Relaxed structures: amorphous SiO2/HfO2 with an oxide layer of 75% Sn and 25% Tl

Each slab has the added oxide between SiO2 below and HfO2 above. Learned potentials melted, quenched and relaxed it. DFT then relaxed only its middle, for up to 12 steps.

A slab (Hf24O109Si24Sn6Tl2), relaxed in r2SCAN:
165
Lattice="10.5 0 0 0 10.5 0 0 0 29" pbc="T T F"
O 7.79 6.24 5.115
O 10.41 6.859 5.105
O 4.939 6.402 5.166
O 6.233 4.165 5.34
O 9.533 4.225 5.445
O 2.525 7.428 5.49
O 0.733 9.463 5.476
O 2.498 0.951 5.655
O 7.831 2.153 5.737
Si 6.339 5.727 5.67
Si 9.263 5.832 5.697
O 10.414 1.648 5.761
Si 0.988 7.881 5.825
O 5.089 1.95 5.899
Si 1.001 0.464 6.103
Si 6.422 2.822 6.207
Si 9.294 2.764 6.171
Si 3.802 6.824 6.282
Si 3.625 1.691 6.566
O 2.949 3.075 7.053
O 4.55 7.909 7.247
O 3.467 5.588 7.315
O 6.349 5.993 7.277
O 9.305 6.053 7.322
O 0.857 7.606 7.428
O 0.977 0.293 7.708
O 1.061 4.887 7.664
O 3.947 0.714 7.8
O 9.174 3.035 7.794
O 6.599 3.22 7.794
O 7.126 8.416 7.751
Si 2.572 4.368 7.927
Si 5.906 7.375 7.982
Si 0.24 6.236 8.057
O 9.079 9.995 8.44
O 6.504 0.295 8.545
Si 7.905 3.385 8.771
Si 7.565 9.588 8.77
Si 4.941 0.446 9.025
Si 0.111 10.276 8.96
O 2.695 4.291 9.535
O 5.604 7.052 9.511
O 0.877 8.988 9.545
O 8.027 4.805 9.628
O 10.482 6.517 9.615
O 4.409 9.632 9.835
O 7.779 2.281 9.932
O 4.915 1.668 10.066
O 0.148 0.831 10.188
O 7.663 8.998 10.33
O 2.339 6.868 10.44
Si 0.914 7.626 10.39
Si 2.738 5.314 10.814
Si 5.33 6.629 11.025
Si 8.016 5.183 11.239
O 4.285 5.439 11.194
Si 4.2 9.378 11.43
Si 7.799 2.345 11.548
O 6.641 5.944 11.632
Si 4.949 1.66 11.689
Si 10.336 1.058 11.765
O 0.247 7.976 11.805
O 4.878 7.965 11.838
Sn 8.783 8.286 11.783
O 2.629 9.463 11.848
O 8.735 1.1 11.933
O 8.347 3.8 11.994
O 8.979 6.281 11.971
O 3.767 2.598 12.125
O 1.885 4.826 12.08
O 4.898 0.112 12.224
O 6.355 2.22 12.215
O 0.497 2.42 12.259
O 0.209 10.26 12.704
Sn 2.158 3.107 13.008
Si 1.744 9.826 13.174
O 8.088 8.892 13.475
O 2.167 0.758 13.82
O 1.989 8.643 14.237
O 8.517 1.352 14.534
Tl 9.151 6.319 14.666
O 8.224 4.555 14.772
O 2.661 3.145 14.869
Hf 8.745 10.008 15.042
O 9.964 8.152 15.186
Sn 4.992 9.354 15.444
Hf 1.831 1.523 15.665
Hf 8.853 2.863 15.736
O 0.225 2.789 15.765
Sn 1.43 7.68 15.868
O 0.087 0.113 15.975
O 0.486 5.876 15.974
O 6.952 10.082 16.005
O 3.528 0.271 16.107
O 3.076 6.733 16.457
Tl 6.702 5.786 16.784
O 8.405 1.684 17.396
O 8.818 4.13 17.555
O 1.497 8.897 17.561
O 1.828 3.917 17.723
O 5.023 4.346 17.734
O 5.18 9.305 17.707
O 1.817 1.159 17.808
O 5.335 1.485 17.778
Hf 0.041 5.165 17.837
O 8.735 9.553 17.841
Hf 3.297 5.363 17.946
Sn 0.049 0.005 18.005
Sn 7.013 0.316 17.974
Hf 3.721 0.327 18.126
O 9.549 6.809 18.312
O 1.499 6.231 18.795
O 6.914 7.042 19.043
Hf 8.622 2.913 19.245
O 3.793 6.961 19.162
O 10.355 1.586 19.281
Hf 1.726 2.733 19.337
Hf 5.307 3.019 19.272
Hf 8.594 8.115 19.312
Hf 1.917 8.024 19.364
Hf 5.349 8.137 19.364
O 7.037 1.667 19.545
O 3.542 1.764 19.538
O 10.471 4.112 19.725
O 0.098 9.233 19.727
O 3.443 9.468 19.726
O 3.435 4.235 19.802
O 7.002 4.153 19.798
O 6.944 9.533 19.753
O 1.742 3.035 21.423
O 5.24 3.034 21.423
O 8.741 3.034 21.424
O 1.739 8.285 21.424
O 5.241 8.285 21.426
O 8.741 8.285 21.426
O 1.742 0.31 21.619
O 5.243 0.309 21.618
O 8.74 0.309 21.623
O 1.744 5.56 21.616
O 5.24 5.559 21.619
O 8.742 5.558 21.622
Hf 3.492 4.445 21.908
Hf 6.99 4.446 21.907
Hf 10.492 4.446 21.907
Hf 3.491 9.697 21.908
Hf 6.991 9.695 21.912
Hf 10.492 9.695 21.91
Hf 1.743 1.782 23.006
Hf 5.242 1.78 23.006
Hf 8.741 1.781 23.008
Hf 1.743 7.03 23.006
Hf 5.241 7.03 23.008
Hf 8.742 7.03 23.008
O 3.493 0.634 23.432
O 6.99 0.633 23.437
O 10.492 0.633 23.433
O 3.491 3.074 23.379
O 6.987 3.073 23.378
O 10.492 3.072 23.377
O 3.492 5.883 23.435
O 6.99 5.884 23.432
O 10.495 5.881 23.432
O 3.487 8.324 23.378
O 6.991 8.323 23.384
O 10.492 8.32 23.381

A slab (Hf24O109Si24Sn6Tl2), relaxed in r2SCAN:
165
Lattice="10.5 0 0 0 10.5 0 0 0 29" pbc="T T F"
O 8.519 3.264 5.148
O 7.074 5.351 5.077
O 4.987 6.878 5.237
O 9.658 9.838 5.268
O 0.181 1.954 5.416
O 0.359 4.674 5.428
O 10.15 7.222 5.439
O 5.812 2.971 5.515
O 2.232 6.563 5.507
O 7.643 7.976 5.517
O 3.707 4.437 5.551
Si 7.146 3.866 5.745
Si 6.57 6.749 5.727
Si 9.993 3.36 5.839
Si 3.713 6.039 5.899
Si 9.18 8.419 5.944
Si 0.732 6.16 6.008
Si 0.029 0.477 6.068
O 3.584 1.677 6.16
Si 4.358 3.107 6.249
O 1.559 10.446 6.276
Si 2.772 0.63 7.118
O 6.54 6.491 7.316
O 7.267 3.893 7.37
O 9.779 0.637 7.512
O 9.819 3.483 7.451
O 3.912 6.239 7.503
O 0.684 6.24 7.638
O 9.44 8.628 7.563
O 3.672 9.899 7.72
O 4.418 3.445 7.819
O 2.139 1.494 8.347
Si 8.556 4.02 8.325
Si 5.299 6.483 8.327
O 8.817 5.601 8.648
Si 9.726 9.904 8.589
Si 10.343 6.124 9.021
O 5.151 7.961 8.969
Si 3.99 9.097 9.101
Si 4.313 3.891 9.325
O 5.179 5.307 9.472
O 0.588 9.942 9.483
O 2.693 3.843 9.562
O 8.464 10.071 9.569
Si 1.967 2.361 9.745
O 8.404 3.151 9.666
O 10.466 7.59 9.661
O 2.648 8.345 9.651
O 0.393 2.413 10.107
O 4.54 10.178 10.149
Si 1.147 8.576 10.175
O 5.009 2.826 10.319
O 0.406 5.227 10.274
Si 9.458 2.655 10.812
O 2.725 1.821 11.084
Si 8.3 10.319 11.164
O 8.876 1.309 11.493
Si 5.171 10.141 11.646
O 6.772 10.126 11.557
Si 4.173 2.363 11.692
O 1.069 8.449 11.789
O 9.518 3.847 11.928
Si 10.452 5.193 11.863
Tl 6.111 5.308 12.04
O 9.083 9.187 11.985
O 9.649 6.579 12.169
O 4.8 1.029 12.38
O 4.581 8.824 12.351
Si 10.136 8.105 12.54
O 4.314 3.618 12.644
O 1.082 5.035 12.986
O 3.322 6.159 13.628
Sn 4.137 7.913 14
O 10.308 8.24 14.111
Si 2.061 5.328 14.271
O 5.81 7.229 14.701
O 2.532 3.895 14.898
Tl 5.144 4.173 14.884
O 2.98 8.833 15.251
O 8.991 0.331 15.528
O 1.398 6.198 15.483
Sn 9.48 8.989 15.701
O 5.881 9.782 15.788
O 4.224 1.937 15.98
O 7.471 2.351 16.105
Sn 5.994 1.129 16.367
Hf 2.36 2.554 16.399
O 0.94 1.109 16.508
O 8.085 7.883 16.468
Hf 9.438 2.005 16.612
O 0.401 3.591 16.588
Sn 2.255 7.613 16.64
Hf 6.125 7.906 16.565
O 4.124 6.681 16.982
O 0.496 8.805 16.968
O 2.731 3.873 17.939
O 8.947 3.409 18.197
Sn 0.557 4.829 18.157
O 9.564 0.901 18.3
O 1.862 6.412 18.287
O 6.333 6.451 18.28
O 5.6 8.927 18.295
O 2.66 9.018 18.258
O 5.659 1.148 18.351
O 2.614 1.165 18.424
O 5.956 3.956 18.372
Hf 0.9 10.45 18.355
Hf 4.32 5.187 18.473
O 9.443 6.044 18.484
Sn 7.702 4.952 18.834
Hf 4.211 10.226 18.95
O 0.69 3.571 19.706
O 0.54 8.857 19.711
Hf 9.275 2.197 19.941
Hf 5.943 2.455 19.948
Hf 6.119 7.811 19.938
O 7.864 8.72 19.867
Hf 2.472 2.542 19.968
Hf 9.468 7.575 19.987
Hf 2.322 7.663 19.974
O 4.153 3.636 20.074
O 4.098 6.344 20.11
O 0.728 1.067 20.315
O 7.669 3.592 20.323
O 7.637 1.126 20.424
O 7.665 6.279 20.444
O 4.163 8.875 20.397
O 4.201 1.113 20.464
O 0.731 6.419 20.52
O 2.428 2.233 22.063
O 5.934 2.23 22.063
O 9.431 2.233 22.066
O 2.428 7.484 22.065
O 5.933 7.48 22.06
O 9.434 7.481 22.06
O 2.432 4.954 22.26
O 5.932 4.952 22.253
O 9.432 4.953 22.262
O 2.431 10.205 22.262
O 5.932 10.202 22.256
O 9.431 10.204 22.257
Hf 0.68 0.82 22.549
Hf 4.182 0.817 22.545
Hf 7.682 0.819 22.547
Hf 0.682 6.069 22.548
Hf 4.182 6.068 22.544
Hf 7.682 6.067 22.543
Hf 2.431 3.481 23.649
Hf 5.931 3.482 23.646
Hf 2.43 8.732 23.65
Hf 5.932 8.73 23.646
Hf 9.431 8.731 23.646
Hf 9.431 3.482 23.652
O 0.681 2.187 24.023
O 4.181 2.185 24.018
O 7.682 2.187 24.022
O 0.679 7.436 24.023
O 4.183 7.434 24.018
O 7.683 7.436 24.016
O 0.682 4.63 24.076
O 4.183 4.627 24.071
O 7.678 4.63 24.073
O 0.678 9.879 24.074
O 4.182 9.876 24.073
O 7.68 9.878 24.073

A slab (Hf24O109Si24Sn6Tl2), relaxed in r2SCAN:
165
Lattice="10.5 0 0 0 10.5 0 0 0 29" pbc="T T F"
O 1.726 0.815 5.192
O 8.563 4.352 5.246
O 8.873 7.211 5.325
O 9.904 9.843 5.313
O 4.494 1.259 5.391
O 7.326 1.817 5.516
O 9.898 2.016 5.55
O 2.766 3.223 5.573
O 5.592 3.574 5.797
Si 0.227 0.651 5.854
Si 2.967 1.622 5.884
Si 8.563 2.838 5.931
Si 8.208 5.837 5.902
O 6.58 5.995 5.854
Si 5.797 2.002 6.059
O 1.761 5.754 6.078
Si 9.53 8.482 6.141
Si 2.728 4.519 6.527
Si 5.654 4.928 6.662
O 0.451 7.987 6.695
O 4.114 5.325 6.788
Si 1.43 6.865 7.229
O 8.553 8.902 7.354
O 0.432 0.506 7.47
O 2.876 1.287 7.478
O 8.455 3.114 7.545
O 8.64 5.703 7.472
O 5.712 1.647 7.63
O 2.188 3.916 7.942
O 2.737 7.598 7.859
O 4.395 9.555 7.867
O 6.353 4.644 8.109
Si 7.969 4.474 8.319
Si 5.314 0.271 8.422
Si 1.719 0.686 8.453
O 0.811 6.047 8.481
Si 3.323 8.755 8.826
O 6.681 10.021 8.772
Si 8.082 9.222 8.851
O 2.088 9.776 9.116
Si 1.78 4.885 9.206
O 4.443 0.89 9.644
O 1.377 1.71 9.605
O 9.162 10.069 9.812
O 8.196 4.586 9.901
O 3.184 5.332 9.96
O 7.856 8.121 10.066
O 3.978 8.285 10.226
O 0.898 4.118 10.335
O 6.672 1.857 10.477
Si 5.091 1.8 10.784
Si 0.694 2.556 10.754
O 9.676 2.185 10.989
O 4.374 3.233 10.977
O 5.848 5.417 11.021
Si 4.287 4.864 11.097
Si 8.706 9.13 11.085
Si 7.424 4.97 11.292
Sn 8.013 1.854 11.88
O 9.812 8.286 11.879
O 4.905 0.841 12.089
O 1.539 2.155 12.092
O 8.318 6.101 12.059
O 7.888 10.104 12.169
O 7.416 3.723 12.315
Tl 3.654 8.232 12.347
O 3.722 5.409 12.538
Si 9.324 7.087 12.899
Si 4.266 0.976 13.538
Si 2.022 2.693 13.499
O 0.174 6.483 13.543
O 5.569 8.422 13.485
O 3.632 2.499 13.668
O 1.492 4.196 13.726
Sn 2.142 6.142 13.733
O 2.992 0 13.777
O 8.348 1.587 13.793
O 8.354 7.779 14.009
Sn 7.136 9.419 14.088
Tl 6.235 6.051 14.369
O 5.538 0.737 14.555
O 9.356 4.076 14.644
O 1.194 2.043 14.821
Si 8.346 2.812 14.881
O 6.784 3.282 15.167
Sn 2.102 0.357 15.61
Sn 0.569 4.06 15.714
O 2.099 5.511 15.742
O 7.547 9.427 15.997
O 3.507 1.693 16.124
Sn 5.472 2.129 16.078
O 2.409 9.041 16.123
O 8.953 2.109 16.192
O 9.997 4.378 17.404
O 1.395 0.708 17.536
O 6.383 1.048 17.503
O 4.622 3.48 17.454
O 1.865 3.664 17.581
O 4.256 7.155 17.554
O 9.524 7.205 17.636
O 7.01 7.035 17.709
Hf 8.268 8.807 17.765
O 9.189 0.12 17.907
O 7.329 3.785 17.897
Hf 2.986 5.538 17.853
O 1.764 7.125 17.927
Hf 8.261 1.896 18.013
Hf 3.062 8.765 18.017
O 3.915 0.14 18.074
Hf 8.374 5.535 18.146
Hf 3.086 2.006 18.174
Hf 0.278 0.238 19.22
Hf 0.488 3.807 19.238
Hf 5.624 7.131 19.179
Hf 5.533 0.212 19.304
O 9.787 2.152 19.318
Hf 5.776 3.693 19.257
O 4.517 5.35 19.265
Hf 0.32 7.273 19.289
O 7.018 9.139 19.389
O 4.546 8.808 19.532
O 9.745 8.927 19.491
O 4.515 2.067 19.61
O 1.872 5.342 19.646
O 9.735 5.488 19.643
O 1.751 9.107 19.601
O 1.762 2.04 19.734
O 7.046 1.917 19.768
O 7.032 5.503 19.756
O 0.65 0.239 21.363
O 5.899 0.241 21.369
O 0.653 3.74 21.362
O 5.903 3.74 21.369
O 0.651 7.241 21.364
O 5.9 7.242 21.369
O 3.178 0.241 21.563
O 8.427 0.241 21.566
O 3.181 3.741 21.562
O 8.43 3.741 21.566
O 3.179 7.24 21.563
O 8.428 7.244 21.567
Hf 2.067 1.991 21.846
Hf 2.068 5.489 21.847
Hf 2.066 8.99 21.847
Hf 7.317 1.992 21.854
Hf 7.318 5.491 21.853
Hf 7.315 8.992 21.856
Hf 4.65 0.24 22.953
Hf 9.904 0.24 22.95
Hf 4.653 3.739 22.953
Hf 9.905 3.74 22.95
Hf 4.651 7.239 22.953
Hf 9.904 7.241 22.95
O 0.699 1.991 23.318
O 5.947 1.99 23.326
O 0.699 5.488 23.318
O 5.948 5.49 23.323
O 0.699 8.991 23.321
O 5.947 8.99 23.328
O 3.506 1.991 23.376
O 8.758 1.992 23.379
O 3.507 5.49 23.377
O 8.76 5.493 23.378
O 3.506 8.99 23.375
O 8.759 8.993 23.379

A slab (Hf24O109Si24Sn6Tl2), relaxed in r2SCAN:
165
Lattice="10.5 0 0 0 10.5 0 0 0 29" pbc="T T F"
O 9.453 1.031 5.111
O 2.692 1.472 5.123
O 0.976 9.902 5.103
O 3.265 4.152 5.346
O 9.105 8.671 5.309
O 3.424 9.337 5.296
O 4.354 6.725 5.369
O 8.498 3.562 5.492
Si 9.963 10.041 5.622
O 0.69 3.065 5.741
Si 2.359 10.477 5.718
O 5.934 4.643 5.781
O 8.193 6.123 5.836
Si 9.647 2.476 5.906
Si 2.338 2.895 5.873
Si 4.397 5.188 5.984
Si 4.208 8.184 6.116
Si 7.524 4.675 6.221
Si 8.807 7.499 6.443
O 5.645 8.907 6.394
O 9.979 10.101 7.244
O 10.143 7.243 7.306
O 2.252 0.192 7.35
O 2.799 2.696 7.43
O 9.347 2.107 7.469
O 3.351 7.867 7.469
O 7.769 8.031 7.55
O 7.481 0.161 7.596
O 3.961 5.355 7.552
Si 6.704 9.219 7.579
O 7.533 4.379 7.807
Si 9.003 0.622 8.026
Si 2.952 1.328 8.294
Si 3.072 6.487 8.304
O 1.5 6.109 8.438
O 4.458 0.77 8.558
Si 10.47 6.484 8.675
O 9.683 5.102 8.982
O 5.93 9.131 8.992
Si 8.195 4.529 9.279
O 9.33 0.502 9.59
O 2.158 1.634 9.637
Si 4.869 10.114 9.686
O 3.519 6.74 9.848
O 10.197 7.572 9.804
O 8.066 3.064 9.977
O 3.517 9.326 10.046
Tl 4.149 4.104 10.331
O 7.473 5.551 10.336
Si 3.209 7.99 10.893
O 5.462 0.057 11.118
Si 9.679 0.41 11.172
Si 1.954 1.816 11.23
Si 0.097 8.021 11.294
O 1.694 8.226 11.341
Si 7.63 2.63 11.501
O 0.663 0.922 11.571
O 6.013 2.394 11.628
O 1.692 3.355 11.623
O 9.717 9.351 11.61
O 8.532 1.336 11.901
O 3.403 1.456 11.903
Si 7.215 5.424 11.964
O 5.597 5.502 12.107
Si 5.003 1.204 12.188
O 4.174 7.732 12.163
O 10.31 6.785 12.271
O 7.837 3.971 12.394
O 3.02 5.455 12.57
Si 4.378 6.281 12.898
O 7.847 6.537 12.921
Sn 2.019 3.974 13.506
Si 9.337 6.762 13.579
O 5.202 1.012 13.752
O 0.758 2.703 14.287
O 9.488 8.157 14.321
O 3.791 3.471 14.358
O 9.766 5.477 14.464
O 4.745 6.375 14.458
O 2.006 5.195 15.25
Sn 4.349 1.771 15.436
O 2.579 1.075 15.802
Tl 7.541 1.515 15.81
Sn 3.995 5.124 15.769
O 7.654 9.733 15.821
Sn 0.885 1.928 16.134
Hf 9.318 9.066 16.093
Sn 0.252 5.435 16.177
O 10.324 0.29 16.545
O 5.259 0.515 16.597
O 4.897 3.545 16.609
O 10.356 3.59 16.745
O 10.221 7.212 16.752
O 3.884 6.186 17.384
O 1.181 1.914 18.315
O 1.083 5.456 18.314
O 9.049 8.971 18.273
O 6.325 8.839 18.415
O 3.828 8.958 18.406
O 3.937 1.901 18.52
O 6.51 1.966 18.451
O 6.144 5.377 18.539
O 9.066 5.398 18.497
Hf 5.041 0.132 18.57
O 9.181 1.927 18.574
O 1.018 8.941 18.614
Sn 5.207 3.524 18.653
Hf 5.014 7.263 18.672
Hf 10.289 0.176 18.805
Hf 10.216 7.239 18.825
Hf 10.171 3.676 18.875
O 3.545 3.95 19.78
Hf 2.493 1.931 19.921
Hf 7.711 1.882 20.03
Hf 7.6 5.429 19.988
Hf 2.292 5.47 19.984
O 3.528 7.065 20.047
Hf 7.602 8.939 19.956
Hf 2.483 8.957 19.953
O 8.829 0.088 20.23
O 3.543 0.179 20.184
O 8.735 7.227 20.197
O 8.749 3.697 20.318
O 6.28 0.162 20.366
O 1.046 0.305 20.412
O 1.046 3.682 20.407
O 0.987 7.116 20.449
O 6.23 7.184 20.424
O 6.255 3.631 20.452
O 2.158 1.933 22.096
O 7.408 1.932 22.098
O 2.157 5.426 22.094
O 7.407 5.429 22.099
O 2.156 8.932 22.092
O 7.405 8.93 22.097
O 4.879 1.928 22.286
O 10.13 1.935 22.293
O 4.879 5.425 22.291
O 10.128 5.431 22.29
O 4.878 8.926 22.288
O 10.128 8.932 22.292
Hf 0.744 0.183 22.578
Hf 5.995 0.178 22.579
Hf 0.747 3.683 22.581
Hf 5.997 3.677 22.579
Hf 0.742 7.18 22.576
Hf 5.993 7.176 22.58
Hf 3.412 1.926 23.68
Hf 8.66 1.932 23.683
Hf 3.408 5.424 23.68
Hf 8.66 5.429 23.683
Hf 3.406 8.926 23.677
Hf 8.656 8.929 23.682
O 2.112 7.181 24.047
O 2.114 0.178 24.051
O 4.556 0.177 24.101
O 7.363 0.18 24.054
O 9.805 0.182 24.104
O 2.116 3.681 24.056
O 4.558 3.673 24.105
O 7.365 3.68 24.056
O 9.808 3.683 24.109
O 4.553 7.175 24.104
O 7.362 7.183 24.055
O 9.804 7.179 24.105

A slab (Hf24O109Si24Sn6Tl2), relaxed in r2SCAN:
165
Lattice="10.5 0 0 0 10.5 0 0 0 29" pbc="T T F"
O 9.097 1.572 5.023
O 8.231 4.339 5.112
O 7.171 6.848 5.113
O 8.261 9.441 5.169
O 0.413 10.182 5.412
Si 9.341 0.075 5.674
Si 8.939 3.014 5.815
O 5.529 4.785 5.783
Si 7.1 5.345 5.793
Si 7.196 8.347 5.801
O 5.653 8.899 5.819
O 3.192 10.084 5.764
O 5.599 0.946 5.997
O 2.897 3.779 6.236
O 10.487 3.394 6.326
Si 4.717 10.113 6.384
Si 1.708 10.411 6.396
O 1.726 1.472 6.835
O 7.702 2.66 6.838
Si 4.393 4.19 6.842
Si 1.526 3.075 6.9
Si 6.295 1.896 7.136
O 9.164 0.213 7.292
O 7.702 8.119 7.33
O 7.541 5.536 7.353
O 5.116 2.912 7.538
O 1.435 9.415 7.652
O 4.487 10.1 7.993
O 4.138 5.215 8.075
O 6.744 0.899 8.327
Si 7.386 6.855 8.297
O 1.603 3.578 8.433
Si 8.28 0.438 8.612
O 5.848 6.997 8.796
O 8.964 1.736 9.309
Si 1.429 9.363 9.255
Si 4.944 5.797 9.382
O 8.17 6.287 9.639
Si 4.276 9.955 9.58
O 8.15 9.711 9.653
O 2.939 9.058 9.769
O 0.884 0.264 9.902
O 0.466 8.204 9.861
Si 1.601 3.849 9.997
O 6.022 4.788 10.09
O 3.972 0.87 10.288
O 5.558 9.295 10.282
O 1.668 5.409 10.364
O 0.202 3.351 10.541
Si 9.331 2.546 10.64
O 4.009 6.381 10.557
O 2.875 3.156 10.711
Si 7.51 5.147 10.67
Si 7.032 9.642 10.85
O 8.222 3.701 10.905
Si 3.305 1.783 11.448
Si 2.663 6.128 11.413
Si 0.586 0.498 11.506
Si 0.44 8.047 11.486
O 6.987 0.579 11.599
O 9.758 1.41 11.752
O 7.483 8.466 11.813
O 1.88 7.448 11.929
O 1.955 1.131 12.101
O 7.477 5.868 12.132
O 9.75 7.146 12.07
O 0.316 9.534 12.153
O 4.395 2.014 12.623
Si 8.2 7.261 12.592
O 2.944 5.243 12.742
Sn 5.866 0.843 13.169
O 5.28 9.556 13.642
O 8.165 7.55 14.155
Si 2.909 5.597 14.331
O 3.416 7.096 14.529
O 6.838 1.541 14.682
Tl 0.547 7.928 14.879
O 1.42 5.408 15.068
Hf 4.44 8.692 15.144
Tl 6.225 4.369 15.196
O 3.711 4.491 15.238
O 2.731 9.74 15.257
O 1.53 2.348 15.841
O 5.811 7.331 15.943
Sn 7.706 7.753 16.088
O 0.056 10.12 16.343
Sn 1.789 0.499 16.363
Sn 2.05 4.112 16.441
O 7.882 9.801 16.433
O 9.255 6.53 16.485
Sn 6.531 0.918 16.564
O 5.348 2.568 16.74
O 5.067 9.997 16.653
O 8.145 1.425 17.92
Hf 9.391 9.916 17.944
O 0.73 4.177 18.048
O 2.847 0.654 18.052
O 3.256 4.651 18.054
O 8.212 8.075 18.173
O 3.155 8.027 18.287
O 0.246 8.224 18.439
O 0.194 1.068 18.517
O 8.656 4.613 18.47
O 5.774 4.743 18.46
Sn 9.568 6.488 18.495
O 5.576 1.028 18.642
Hf 4.672 2.995 18.574
O 5.634 8.066 18.596
Hf 9.638 2.837 18.724
Hf 4.413 9.737 18.685
Hf 4.454 6.403 18.785
O 2.967 2.737 19.775
Hf 1.848 4.512 19.836
Hf 1.729 8.127 19.844
O 8.249 9.975 19.811
Hf 1.728 0.949 19.888
Hf 7.109 8.192 19.945
Hf 7.086 1.101 19.977
Hf 7.179 4.672 19.955
O 0.459 6.186 20.086
O 2.985 6.238 20.125
O 8.231 6.456 20.129
O 8.261 2.796 20.186
O 3.003 9.814 20.157
O 0.444 2.922 20.346
O 5.747 2.928 20.332
O 5.711 6.328 20.419
O 0.537 9.817 20.435
O 5.738 9.831 20.418
O 1.619 1.085 22.026
O 6.87 1.093 22.033
O 1.621 4.589 22.027
O 6.871 4.583 22.033
O 1.62 8.087 22.031
O 6.87 8.087 22.032
O 4.343 1.088 22.222
O 9.591 1.087 22.221
O 4.343 4.586 22.225
O 9.593 4.588 22.224
O 4.344 8.087 22.226
O 9.591 8.088 22.225
Hf 0.207 2.838 22.508
Hf 5.46 2.837 22.518
Hf 0.208 6.338 22.514
Hf 5.457 6.336 22.515
Hf 0.208 9.838 22.512
Hf 5.457 9.839 22.513
Hf 2.871 1.086 23.611
Hf 8.123 1.087 23.616
Hf 2.871 4.585 23.614
Hf 8.123 4.586 23.617
Hf 2.872 8.086 23.615
Hf 8.122 8.087 23.616
O 1.577 2.838 23.981
O 4.018 2.835 24.04
O 6.828 2.84 23.995
O 9.271 2.836 24.037
O 1.577 6.338 23.988
O 4.019 6.336 24.04
O 6.828 6.338 23.988
O 9.269 6.337 24.039
O 1.577 9.841 23.986
O 4.018 9.837 24.037
O 6.827 9.841 23.986
O 9.269 9.837 24.04
